Relaxed surfaces of Ba3O5 (I4mm)

Miller indices refer to the conventional cell with roughly a = 3.8 Å, c = 19.8 Å. A slab's termination, or an adsorbate's site, needn't be the most stable one. Unless it was free, the lattice is the bulk crystal's, which may come from another functional.

A (001) slab (6 Ba and 10 O atoms), relaxed in r2SCAN with the first 7 atoms held:
16
Lattice="3.8067 0 0 0 3.8067 0 0 0 34.0407" pbc="T T F"
O 0 0 14.552
Ba 1.903 1.903 15.443
O 0 0 16.035
O 1.903 1.903 18.006
Ba 0 0 18.946
O 1.903 1.903 19.472
O 0 0 21.639
O 0 0 7.934
Ba 1.903 1.903 8.776
O 0 0 9.411
O 1.903 1.903 11.714
Ba 0 0 11.916
Ba 1.903 1.903 21.953
O 1.903 1.903 24.58
Ba 0 0 25.292
O 1.903 1.903 26.063

A (110) slab (12 Ba and 20 O atoms), relaxed in r2SCAN:
32
Lattice="5.3834 0 0 -2.6917 10.1055 0 0 0 23.8751" pbc="T T F"
Ba 2.692 3.527 7.945
O 2.692 6.031 7.919
Ba 0 7.04 7.912
O 2.692 7.497 7.867
O 0 4.042 8.003
Ba 2.692 10.035 7.988
O 0 2.554 8.052
O 0 9.565 8.071
O 2.692 4.07 10.53
O 2.692 9.712 10.5
O 2.692 2.589 10.556
Ba 0 3.463 10.595
O 0 6.041 10.617
Ba 2.692 6.946 10.565
O 0 7.508 10.595
Ba 0 10.07 10.609
O 0 2.589 13.319
Ba 2.692 3.463 13.28
O 0 4.07 13.345
O 2.692 6.041 13.258
Ba 0 6.946 13.31
O 2.692 7.508 13.28
Ba 2.692 10.07 13.266
O 0 9.712 13.375
O 2.692 2.554 15.823
O 2.692 9.565 15.804
Ba 0 3.527 15.93
O 2.692 4.042 15.873
Ba 0 10.035 15.887
O 0 6.031 15.956
Ba 2.692 7.04 15.963
O 0 7.497 16.008

A (001) slab (6 Ba and 10 O atoms), relaxed in r2SCAN with the first 7 atoms held:
16
Lattice="3.8067 0 0 0 3.8067 0 0 0 33.3822" pbc="T T F"
Ba 0 0 12.294
O 1.903 1.903 12.82
O 0 0 14.987
Ba 1.903 1.903 15.377
O 1.903 1.903 18.006
Ba 0 0 18.896
O 1.903 1.903 19.489
O 0 0 7.973
Ba 1.903 1.903 8.762
O 0 0 9.455
O 1.903 1.903 11.364
O 0 0 21.501
Ba 1.903 1.903 22.359
O 0 0 22.968
O 1.903 1.903 25.095
Ba 0 0 25.47

A (112) slab (12 Ba and 20 O atoms), relaxed in r2SCAN with the first 12 atoms held:
32
Lattice="5.3834 0 0 0 10.4579 0 0 0 25.697" pbc="T T F"
O 2.692 5.862 10.879
O 0 7.955 11.436
Ba 2.692 8.332 11.537
O 2.692 0.415 12.213
Ba 0 1.275 12.442
O 2.692 1.848 12.595
O 0 3.752 13.102
Ba 2.692 4.661 13.344
O 0 5.169 13.48
O 2.692 7.263 14.037
Ba 0 7.64 14.138
O 0 10.18 14.814
O 0 5.251 7.983
Ba 2.692 6.308 8.12
O 0 6.7 8.269
O 2.692 8.639 8.973
Ba 0 9.033 9.067
O 0 1.063 9.798
Ba 2.692 1.977 9.895
O 0 2.495 10.172
O 2.692 4.475 10.379
Ba 0 5.301 10.598
Ba 2.692 0.521 15.096
O 0 1.096 15.364
O 2.692 3.074 15.516
Ba 0 3.669 15.795
O 2.692 4.429 16.073
Ba 2.692 6.896 16.623
O 0 7.288 16.735
O 2.692 9.311 17.196
Ba 0 9.649 17.525
O 2.692 0.251 17.677

A (114) slab (15 Ba and 25 O atoms), relaxed in r2SCAN with the first 16 atoms held:
40
Lattice="5.3834 0 0 2.6917 11.45 0 0 0 28.8178" pbc="T T F"
Ba 2.692 4.89 12.342
O 5.383 5.354 12.589
O 2.692 11.196 12.651
Ba 2.692 0.532 13.07
O 5.383 1.055 13.349
O 2.692 7.266 13.608
Ba 5.383 7.61 13.791
O 2.692 2.794 14.275
Ba 5.383 3.624 14.717
O 2.692 4.088 14.965
O 5.383 9.931 15.027
Ba 2.692 10.717 15.446
O 5.383 11.239 15.724
O 5.383 6.001 15.983
Ba 2.692 6.345 16.167
O 5.383 1.528 16.651
O 5.383 2.351 8.118
Ba 2.692 3.089 8.48
O 5.383 3.685 8.794
O 2.692 5.328 9.629
Ba 5.383 6.156 9.979
O 2.692 6.662 10.221
O 2.692 1.059 10.361
Ba 5.383 1.833 10.669
O 2.692 2.386 11.052
O 5.383 8.345 11.388
Ba 2.692 8.799 11.455
O 5.383 3.988 12.068
Ba 2.692 2.276 17.018
O 2.692 8.701 17.321
O 5.383 2.787 17.395
Ba 5.383 9.504 17.712
O 2.692 9.993 18.051
O 2.692 4.643 18.513
Ba 5.383 5.025 18.486
O 2.692 0.224 18.949
Ba 5.383 1.042 19.422
O 2.692 1.454 19.735
O 5.383 3.387 20.49
Ba 2.692 3.664 20.754
